Relaxed structures: Hf4Ru3Ir

Films of Hf4Ru3Ir with (100) faces were cut to different thicknesses. Each has the bulk's composition, and bare surfaces. Indices refer to the conventional cell of the ordered crystal (I4/mmm). On the cubic axes of the simpler crystal in which Ru and Ir aren't told apart, (100) is of the type {110}. The in-plane lattice was held at the bulk's, and all atoms relaxed.

Hf4Ru3Ir (I4/mmm), relaxed in PBEsol:
{"group": "I4/mmm", "cell": {"a": 4.559, "c": 12.814}, "sites": [["Hf", "8g", 0, 0.5, 0.1257], ["Ir", "2b", 0, 0, 0.5], ["Ru", "2a", 0, 0, 0], ["Ru", "4e", 0, 0, 0.2499]]}

Hf4Ru3Ir (I4/mmm), relaxed in r2SCAN+rVV10:
{"group": "I4/mmm", "cell": {"a": 4.575, "c": 12.845}, "sites": [["Hf", "8g", 0, 0.5, 0.1257], ["Ir", "2b", 0, 0, 0.5], ["Ru", "2a", 0, 0, 0], ["Ru", "4e", 0, 0, 0.2499]]}

The (100) surface of Hf4Ru3Ir (I4/mmm), 4.6 Å film, relaxed in r2SCAN:
16
Lattice="12.8842 0 0 0 4.5902 0 0 0 15.2797" pbc="T T F"
Hf 1.604 0 6.519
Hf 4.807 0 6.518
Hf 8.077 0 6.518
Hf 11.28 0 6.519
Ir 0 2.295 6.661
Ru 3.223 2.295 6.669
Ru 6.442 2.295 6.665
Ru 9.661 2.295 6.669
Ru 0 0 8.615
Ru 3.219 0 8.611
Ir 6.442 0 8.618
Ru 9.665 0 8.611
Hf 1.635 2.295 8.762
Hf 4.838 2.295 8.76
Hf 8.046 2.295 8.76
Hf 11.249 2.295 8.762

The (100) surface of Hf4Ru3Ir (I4/mmm), 4.6 Å film, relaxed in PBEsol:
16
Lattice="12.8139 0 0 0 4.5593 0 0 0 15.2797" pbc="T T F"
Hf 1.597 0 6.517
Hf 4.783 0 6.523
Hf 8.031 0 6.523
Hf 11.217 0 6.517
Ir 0 2.28 6.661
Ru 3.206 2.28 6.679
Ru 6.407 2.28 6.682
Ru 9.608 2.28 6.679
Ru 0 0 8.598
Ru 3.201 0 8.601
Ir 6.407 0 8.618
Ru 9.613 0 8.601
Hf 1.624 2.28 8.757
Hf 4.81 2.28 8.762
Hf 8.004 2.28 8.762
Hf 11.19 2.28 8.757

The (100) surface of Hf4Ru3Ir (I4/mmm), 6.8 Å film, relaxed in r2SCAN:
24
Lattice="12.8842 0 0 0 4.5902 0 0 0 17.5593" pbc="T T F"
Hf 1.606 0 6.48
Hf 4.826 0 6.473
Hf 8.058 0 6.473
Hf 11.279 0 6.48
Ir 0 2.295 6.639
Ru 3.225 2.295 6.636
Ru 6.442 2.295 6.641
Ru 9.659 2.295 6.636
Ru 0 0 8.78
Ru 3.215 0 8.78
Ir 6.442 0 8.78
Ru 9.669 0 8.78
Hf 1.626 2.295 8.78
Hf 4.823 2.295 8.78
Hf 8.062 2.295 8.78
Hf 11.258 2.295 8.78
Ir 0 2.295 10.92
Ru 3.225 2.295 10.924
Ru 6.442 2.295 10.918
Ru 9.659 2.295 10.924
Hf 1.606 0 11.079
Hf 4.826 0 11.086
Hf 8.058 0 11.086
Hf 11.279 0 11.079

The (100) surface of Hf4Ru3Ir (I4/mmm), 6.8 Å film, relaxed in PBEsol:
24
Lattice="12.8139 0 0 0 4.5593 0 0 0 17.5593" pbc="T T F"
Hf 1.601 0 6.493
Hf 4.799 0 6.486
Hf 8.015 0 6.486
Hf 11.213 0 6.493
Ir 0 2.28 6.645
Ru 3.207 2.28 6.648
Ru 9.607 2.28 6.648
Ru 6.407 2.28 6.653
Ru 0 0 8.78
Ru 3.197 0 8.78
Ir 6.407 0 8.78
Ru 9.617 0 8.78
Hf 1.617 2.28 8.78
Hf 4.796 2.28 8.78
Hf 8.018 2.28 8.78
Hf 11.197 2.28 8.78
Ir 0 2.28 10.914
Ru 3.207 2.28 10.911
Ru 6.407 2.28 10.906
Ru 9.607 2.28 10.911
Hf 1.601 0 11.067
Hf 4.799 0 11.073
Hf 8.015 0 11.073
Hf 11.213 0 11.067

The (100) surface of Hf4Ru3Ir (I4/mmm), 9.1 Å film, relaxed in r2SCAN:
32
Lattice="12.8842 0 0 0 4.5902 0 0 0 19.839" pbc="T T F"
Hf 1.595 0 6.46
Hf 4.822 0 6.452
Hf 8.062 0 6.452
Hf 11.289 0 6.46
Ir 0 2.295 6.651
Ru 3.222 2.295 6.654
Ru 6.442 2.295 6.663
Ru 9.662 2.295 6.654
Hf 4.821 2.295 8.749
Hf 8.064 2.295 8.749
Ru 0 0 8.771
Ru 3.219 0 8.761
Ir 6.442 0 8.755
Ru 9.665 0 8.761
Hf 1.623 2.295 8.755
Hf 11.261 2.295 8.755
Hf 1.621 0 11.09
Hf 4.819 0 11.084
Hf 8.065 0 11.084
Hf 11.263 0 11.09
Ir 0 2.295 11.084
Ru 3.223 2.295 11.078
Ru 6.442 2.295 11.068
Ru 9.662 2.295 11.078
Ru 0 0 13.176
Ru 3.22 0 13.185
Ir 6.442 0 13.188
Ru 9.664 0 13.185
Hf 1.62 2.295 13.387
Hf 4.847 2.295 13.379
Hf 8.037 2.295 13.379
Hf 11.265 2.295 13.387

The (100) surface of Hf4Ru3Ir (I4/mmm), 9.1 Å film, relaxed in PBEsol:
32
Lattice="12.8139 0 0 0 4.5593 0 0 0 19.839" pbc="T T F"
Hf 1.591 0 6.478
Hf 4.796 0 6.469
Hf 8.018 0 6.469
Hf 11.223 0 6.478
Ir 0 2.28 6.662
Ru 3.204 2.28 6.674
Ru 6.407 2.28 6.685
Ru 9.61 2.28 6.674
Ru 0 0 8.773
Ru 3.203 0 8.765
Ir 6.407 0 8.759
Ru 9.611 0 8.765
Hf 1.614 2.28 8.763
Hf 4.794 2.28 8.759
Hf 8.019 2.28 8.759
Hf 11.2 2.28 8.763
Hf 1.613 0 11.08
Hf 4.793 0 11.076
Hf 8.021 0 11.076
Hf 11.201 0 11.08
Ir 0 2.28 11.08
Ru 3.204 2.28 11.074
Ru 6.407 2.28 11.066
Ru 9.609 2.28 11.074
Ru 0 0 13.154
Ru 3.203 0 13.165
Ir 6.407 0 13.177
Ru 9.611 0 13.165
Hf 1.611 2.28 13.37
Hf 4.816 2.28 13.361
Hf 7.998 2.28 13.361
Hf 11.203 2.28 13.37

The (100) surface of Hf4Ru3Ir (I4/mmm), 11.4 Å film, relaxed in r2SCAN:
40
Lattice="12.8842 0 0 0 4.5902 0 0 0 22.1186" pbc="T T F"
Hf 1.594 0 6.426
Hf 4.831 0 6.425
Hf 8.053 0 6.425
Hf 11.29 0 6.426
Ir 0 2.295 6.64
Ru 3.224 2.295 6.653
Ru 6.442 2.295 6.67
Ru 9.66 2.295 6.653
Hf 1.622 2.295 8.734
Hf 4.822 2.295 8.737
Hf 8.062 2.295 8.737
Hf 11.262 2.295 8.734
Ru 0 0 8.789
Ru 3.219 0 8.776
Ir 6.442 0 8.777
Ru 9.665 0 8.776
Hf 1.624 0 11.059
Hf 4.816 0 11.059
Hf 8.068 0 11.059
Hf 11.261 0 11.059
Ir 0 2.295 11.059
Ru 3.221 2.295 11.059
Ru 6.442 2.295 11.059
Ru 9.663 2.295 11.059
Ru 0 0 13.329
Ru 3.219 0 13.343
Ir 6.442 0 13.341
Ru 9.665 0 13.343
Hf 1.622 2.295 13.385
Hf 4.822 2.295 13.382
Hf 8.062 2.295 13.382
Hf 11.262 2.295 13.385
Ru 6.442 2.295 15.449
Ir 0 2.295 15.479
Ru 3.224 2.295 15.466
Ru 9.66 2.295 15.466
Hf 1.594 0 15.692
Hf 4.831 0 15.694
Hf 8.053 0 15.694
Hf 11.29 0 15.692

The (100) surface of Hf4Ru3Ir (I4/mmm), 11.4 Å film, relaxed in PBEsol:
40
Lattice="12.8139 0 0 0 4.5593 0 0 0 22.1186" pbc="T T F"
Hf 1.591 0 6.454
Hf 4.803 0 6.453
Hf 8.011 0 6.453
Hf 11.223 0 6.454
Ir 0 2.28 6.657
Ru 3.205 2.28 6.678
Ru 6.407 2.28 6.694
Ru 9.609 2.28 6.678
Hf 1.613 2.28 8.75
Hf 11.201 2.28 8.75
Ru 0 0 8.797
Ru 3.202 0 8.786
Ir 6.407 0 8.785
Ru 9.612 0 8.786
Hf 4.795 2.28 8.754
Hf 8.018 2.28 8.754
Hf 1.615 0 11.059
Hf 4.79 0 11.059
Hf 8.024 0 11.059
Hf 11.199 0 11.059
Ir 0 2.28 11.059
Ru 3.203 2.28 11.059
Ru 6.407 2.28 11.059
Ru 9.611 2.28 11.059
Ru 0 0 13.321
Ru 3.202 0 13.333
Ir 6.407 0 13.334
Ru 9.612 0 13.333
Hf 1.613 2.28 13.369
Hf 4.795 2.28 13.365
Hf 8.018 2.28 13.365
Hf 11.201 2.28 13.369
Ru 3.205 2.28 15.441
Ru 6.407 2.28 15.425
Ru 9.609 2.28 15.441
Ir 0 2.28 15.461
Hf 1.591 0 15.665
Hf 4.803 0 15.665
Hf 8.011 0 15.665
Hf 11.223 0 15.665

The (100) surface of Hf4Ru3Ir (I4/mmm), 11.4 Å film, relaxed in r2SCAN+rVV10:
40
Lattice="12.8452 0 0 0 4.5748 0 0 0 22.1186" pbc="T T F"
Hf 1.591 0 6.433
Hf 4.817 0 6.432
Hf 8.028 0 6.432
Hf 11.255 0 6.433
Ir 0 2.287 6.652
Ru 3.214 2.287 6.662
Ru 6.423 2.287 6.68
Ru 9.631 2.287 6.662
Hf 1.618 2.287 8.742
Hf 4.807 2.287 8.745
Hf 8.038 2.287 8.745
Hf 11.227 2.287 8.742
Ru 0 0 8.797
Ru 3.209 0 8.783
Ir 6.423 0 8.784
Ru 9.636 0 8.783
Hf 1.619 0 11.059
Hf 4.802 0 11.059
Hf 8.044 0 11.059
Hf 11.227 0 11.059
Ir 0 2.287 11.059
Ru 3.211 2.287 11.059
Ru 6.423 2.287 11.059
Ru 9.634 2.287 11.059
Ru 0 0 13.322
Ru 3.209 0 13.336
Ir 6.423 0 13.334
Ru 9.636 0 13.336
Hf 1.618 2.287 13.376
Hf 4.807 2.287 13.374
Hf 8.038 2.287 13.374
Hf 11.227 2.287 13.376
Ru 6.423 2.287 15.438
Ir 0 2.287 15.467
Ru 3.214 2.287 15.456
Ru 9.631 2.287 15.456
Hf 1.591 0 15.686
Hf 4.817 0 15.687
Hf 8.028 0 15.687
Hf 11.255 0 15.686
